Relaxed structures: Pnma MoO3(100) on Pnma SrH2(100)

2 cells of MoO3(100) on 1 of SrH2(100), with [001] along [010]; the film is strained by −1.2% and −1.8% in the plane and +1.8% along its normal. The learned potential PET-MAD placed the film on the substrate, for up to three pairs of terminations. DFT then relaxed up to 6 Å on each side of the interface, with the rest of the substrate held and the rest of the film rigid, and the same atoms of each slab alone.

The interface (24 H, 12 Mo, 36 O and 12 Sr atoms), relaxed in r2SCAN+rVV10:
84
Lattice="3.8313 0 0 0 7.2865 0 0 0 53.76" pbc="T T F"
H 2.877 4.979 7.39
H 2.879 0.625 7.664
Sr 0.965 6.364 8.259
Sr 2.877 2.851 8.611
H 0.959 4.082 9.202
H 0.962 1.266 9.847
H 2.877 5.961 10.232
H 2.876 3.109 11.016
Sr 0.961 4.469 11.587
Sr 2.876 0.79 11.678
H 0.96 6.769 12.324
H 0.958 2.345 13.05
H 2.874 4.941 13.388
H 2.874 0.518 14.14
Sr 0.958 6.466 14.732
Sr 2.874 2.823 14.866
H 0.958 4.161 15.458
H 0.958 1.298 16.21
H 2.874 5.988 16.548
H 2.874 3.125 17.299
Sr 0.958 4.463 17.892
Sr 2.874 0.82 18.025
H 0.958 6.769 18.618
H 0.958 2.345 19.369
H 2.874 4.941 19.707
H 2.881 0.488 20.475
Sr 0.964 6.439 20.946
Sr 2.846 2.839 21.317
H 0.925 4.194 21.617
H 1.012 0.963 22.589
H 2.88 6.155 22.824
H 2.829 5.394 23.038
H 2.734 3.774 23.643
Sr 2.643 1.052 24.674
H 0.731 2.077 24.801
Sr 0.732 4.307 25.431
O 2.639 6.134 25.899
O 2.644 2.989 26.232
O 0.722 6.266 27.707
Mo 2.634 6.289 27.749
O 0.719 2.708 27.987
Mo 2.615 2.694 28.015
O 2.64 0.817 28.211
O 2.641 4.575 28.449
O 2.658 2.694 30.114
O 2.66 6.366 30.182
O 0.758 0.906 30.57
O 0.752 4.512 30.593
Mo 2.763 0.87 30.839
Mo 2.759 4.548 30.832
O 2.7 0.888 32.496
O 2.7 4.531 32.496
O 0.783 2.712 33.124
O 0.783 6.355 33.124
Mo 0.912 2.694 34.793
Mo 0.912 6.337 34.793
O 2.645 2.644 35.049
O 2.645 6.287 35.049
O 0.637 0.854 35.348
O 0.637 4.497 35.348
O 0.666 2.681 37.201
O 0.666 6.324 37.201
O 2.489 0.882 37.507
O 2.489 4.525 37.507
Mo 0.391 0.85 37.759
Mo 0.391 4.493 37.759
O 0.516 0.839 39.428
O 0.516 4.482 39.428
O 2.43 2.661 40.059
O 2.43 6.304 40.059
Mo 2.308 2.662 41.726
Mo 2.308 6.306 41.726
O 0.575 2.664 41.99
O 0.575 6.307 41.99
O 2.579 0.842 42.278
O 2.579 4.485 42.278
O 2.539 2.664 44.147
O 2.539 6.307 44.147
O 0.713 0.841 44.464
O 0.713 4.485 44.464
Mo 2.805 0.847 44.715
Mo 2.805 4.49 44.715
O 2.676 0.845 46.375
O 2.676 4.488 46.375

The strained slab of Pnma MoO3(100) alone (12 Mo and 36 O atoms), relaxed in r2SCAN+rVV10:
48
Lattice="3.8313 0 0 0 7.2865 0 0 0 33.6" pbc="T T F"
O 2.634 3.393 6.758
O 2.634 7.037 6.759
Mo 2.508 3.394 8.418
Mo 2.508 7.037 8.418
O 0.769 3.396 8.672
O 0.769 7.039 8.672
O 2.778 1.573 8.978
O 2.778 5.216 8.978
O 2.74 3.407 10.853
O 2.741 7.05 10.853
O 0.921 1.584 11.151
O 0.921 5.228 11.152
Mo 3.017 1.584 11.406
Mo 3.017 5.227 11.406
O 2.887 1.582 13.07
O 2.887 5.225 13.07
O 0.969 3.406 13.699
O 0.969 7.049 13.699
Mo 1.099 3.387 15.367
Mo 1.099 7.031 15.367
O 2.832 3.337 15.623
O 2.832 6.981 15.623
O 0.824 1.547 15.923
O 0.824 5.19 15.923
O 0.852 3.375 17.776
O 0.852 7.018 17.776
O 2.675 1.576 18.082
O 2.675 5.219 18.082
Mo 0.577 1.543 18.334
Mo 0.577 5.186 18.334
O 0.702 1.533 20.002
O 0.702 5.176 20.002
O 2.617 3.355 20.634
O 2.617 6.998 20.634
Mo 2.494 3.356 22.301
Mo 2.494 6.999 22.301
O 0.761 3.357 22.564
O 0.761 7.001 22.564
O 2.765 1.536 22.852
O 2.765 5.179 22.852
O 2.725 3.358 24.722
O 2.725 7.001 24.722
O 0.9 1.535 25.038
O 0.9 5.178 25.038
Mo 2.992 1.54 25.29
Mo 2.992 5.183 25.29
O 2.862 1.539 26.95
O 2.862 5.182 26.95
